Relaxed structures: Fm-3m KF(100) on P-3m1 MgCl2(0001)

5 cells of KF(100) on 6 of MgCl2(0001), with [011] along [11-20]; the film is strained by +0.7% and −3.1% in the plane and +0.6% along its normal. The learned potential PET-MAD placed the film on the substrate, for up to three pairs of terminations. DFT then relaxed up to 6 Å on each side of the interface, with the rest of the substrate held and the rest of the film rigid, and the same atoms of each slab alone.

The interface (48 Cl, 35 F, 35 K and 24 Mg atoms), relaxed in r2SCAN+rVV10:
142
Lattice="3.6148 0 0 0 18.7829 0 0 0 53.76" pbc="T T F"
Cl 1.804 1.04 7.184
Cl 3.611 4.17 7.184
Cl 1.804 7.301 7.184
Cl 3.611 10.431 7.184
Cl 1.804 13.562 7.184
Cl 3.611 16.692 7.184
Mg 1.801 3.126 8.562
Mg 3.608 6.256 8.562
Mg 1.801 9.387 8.562
Mg 3.608 12.517 8.562
Mg 1.801 15.648 8.562
Mg 3.608 18.778 8.562
Cl 3.61 2.082 9.927
Cl 1.803 5.213 9.927
Cl 3.61 8.343 9.927
Cl 1.803 11.474 9.927
Cl 3.61 14.604 9.927
Cl 1.803 17.735 9.927
Cl 1.807 1.044 13.02
Cl 0 4.174 13.02
Cl 1.807 7.304 13.02
Cl 0 10.435 13.02
Cl 1.807 13.565 13.02
Cl 0 16.696 13.02
Mg 0 0 14.386
Mg 1.807 3.131 14.386
Mg 0 6.261 14.386
Mg 1.807 9.391 14.386
Mg 0 12.522 14.386
Mg 1.807 15.652 14.386
Cl 0 2.087 15.753
Cl 1.807 5.218 15.753
Cl 0 8.348 15.753
Cl 1.807 11.478 15.753
Cl 0 14.609 15.753
Cl 1.807 17.739 15.753
Cl 1.807 1.044 18.865
Cl 0 4.174 18.865
Cl 1.807 7.304 18.865
Cl 0 10.435 18.865
Cl 1.807 13.565 18.865
Cl 0 16.696 18.865
Mg 0 0 20.231
Mg 1.807 3.131 20.231
Mg 0 6.261 20.231
Mg 1.807 9.391 20.231
Mg 0 12.522 20.231
Mg 1.807 15.652 20.231
Cl 0 2.087 21.597
Cl 1.807 5.218 21.597
Cl 0 8.348 21.597
Cl 1.807 11.478 21.597
Cl 0 14.609 21.597
Cl 1.807 17.739 21.597
Cl 1.801 1.063 24.682
Cl 0 4.199 24.68
Cl 1.803 7.319 24.7
Cl 3.613 10.451 24.714
Cl 1.804 13.581 24.716
Cl 0.001 16.712 24.699
Mg 1.804 3.154 26.048
Mg 3.609 0.03 26.058
Mg 3.613 6.272 26.074
Mg 1.805 9.396 26.078
Mg 3.611 12.539 26.09
Mg 1.81 15.675 26.074
Cl 3.606 2.117 27.427
Cl 1.812 5.229 27.445
Cl 1.804 17.769 27.433
Cl 3.609 8.35 27.454
Cl 1.802 11.49 27.451
Cl 0.004 14.633 27.457
K 2.253 3.438 30.593
F 0.436 5.319 30.618
K 2.25 7.199 30.591
F 0.444 12.828 30.633
K 2.245 14.708 30.6
F 0.444 16.587 30.63
K 2.261 18.467 30.642
F 0.456 1.557 30.661
F 0.455 9.079 30.661
K 2.262 10.951 30.655
F 2.253 3.446 33.246
F 2.254 7.197 33.245
F 2.251 14.713 33.249
K 0.446 1.57 33.271
K 0.446 5.322 33.252
K 0.447 9.072 33.273
F 2.253 10.958 33.273
K 0.444 12.839 33.265
K 0.444 16.589 33.262
F 2.252 18.467 33.267
F 0.446 1.564 35.914
K 2.253 3.442 35.914
F 0.446 5.321 35.914
K 2.253 7.199 35.914
F 0.446 9.077 35.914
K 2.253 10.956 35.914
F 0.446 12.834 35.914
K 2.253 14.712 35.914
F 0.446 16.59 35.914
K 2.253 18.469 35.914
K 0.446 1.564 38.569
F 2.253 3.442 38.569
K 0.446 5.321 38.569
F 2.253 7.199 38.569
K 0.446 9.077 38.569
F 2.253 10.956 38.569
K 0.446 12.834 38.569
F 2.253 14.712 38.569
K 0.446 16.59 38.569
F 2.253 18.469 38.569
F 0.446 1.564 41.224
K 2.253 3.442 41.224
F 0.446 5.321 41.224
K 2.253 7.199 41.224
F 0.446 9.077 41.224
K 2.253 10.956 41.224
F 0.446 12.834 41.224
K 2.253 14.712 41.224
F 0.446 16.59 41.224
K 2.253 18.469 41.224
K 0.455 1.571 43.881
F 2.258 3.448 43.892
K 0.455 5.328 43.881
F 2.258 7.204 43.892
K 0.455 9.084 43.881
F 2.258 10.961 43.892
K 0.455 12.841 43.881
F 2.258 14.717 43.892
K 0.455 16.598 43.881
F 2.258 18.474 43.892
F 0.446 1.563 46.516
K 2.254 3.442 46.54
F 0.446 5.319 46.516
K 2.254 7.199 46.54
F 0.446 9.076 46.516
K 2.254 10.955 46.54
F 0.446 12.832 46.516
K 2.254 14.712 46.54
F 0.446 16.589 46.516
K 2.254 18.468 46.54

The strained slab of Fm-3m KF(100) alone (35 F and 35 K atoms), relaxed in r2SCAN+rVV10:
70
Lattice="3.6148 0 0 0 18.7829 0 0 0 30.24" pbc="T T F"
K 2.253 3.442 7.15
K 2.253 7.199 7.15
K 2.253 10.956 7.15
K 2.253 14.712 7.15
K 2.253 18.469 7.15
F 0.445 1.564 7.167
F 0.445 5.321 7.167
F 0.445 9.077 7.167
F 0.445 12.834 7.167
F 0.445 16.59 7.167
K 0.445 1.564 9.81
F 2.252 3.443 9.803
K 0.445 5.321 9.81
F 2.252 7.199 9.803
K 0.445 9.078 9.81
F 2.252 10.956 9.803
K 0.445 12.834 9.81
F 2.252 14.713 9.803
K 0.445 16.591 9.81
F 2.252 18.469 9.803
F 0.445 1.564 12.464
K 2.253 3.442 12.464
F 0.445 5.321 12.464
K 2.253 7.199 12.464
F 0.445 9.077 12.464
K 2.253 10.956 12.464
F 0.445 12.834 12.464
K 2.253 14.712 12.464
F 0.445 16.59 12.464
K 2.253 18.469 12.464
K 0.445 1.564 15.12
F 2.253 3.442 15.12
K 0.445 5.321 15.12
F 2.253 7.199 15.12
K 0.445 9.077 15.12
F 2.253 10.956 15.12
K 0.445 12.834 15.12
F 2.253 14.712 15.12
K 0.445 16.59 15.12
F 2.253 18.469 15.12
F 0.445 1.564 17.775
K 2.253 3.442 17.775
F 0.445 5.321 17.775
K 2.253 7.199 17.775
F 0.445 9.077 17.775
K 2.253 10.956 17.775
F 0.445 12.834 17.775
K 2.253 14.712 17.775
F 0.445 16.59 17.775
K 2.253 18.469 17.775
K 0.455 1.571 20.431
F 2.257 3.448 20.442
K 0.455 5.328 20.431
F 2.257 7.204 20.442
K 0.455 9.084 20.431
F 2.257 10.961 20.442
K 0.455 12.841 20.431
F 2.257 14.717 20.442
K 0.455 16.598 20.431
F 2.257 18.474 20.442
F 0.445 1.563 23.067
K 2.253 3.442 23.09
F 0.445 5.319 23.067
K 2.253 7.199 23.09
F 0.445 9.076 23.067
K 2.253 10.955 23.09
F 0.445 12.832 23.067
K 2.253 14.712 23.09
F 0.445 16.589 23.067
K 2.253 18.468 23.09
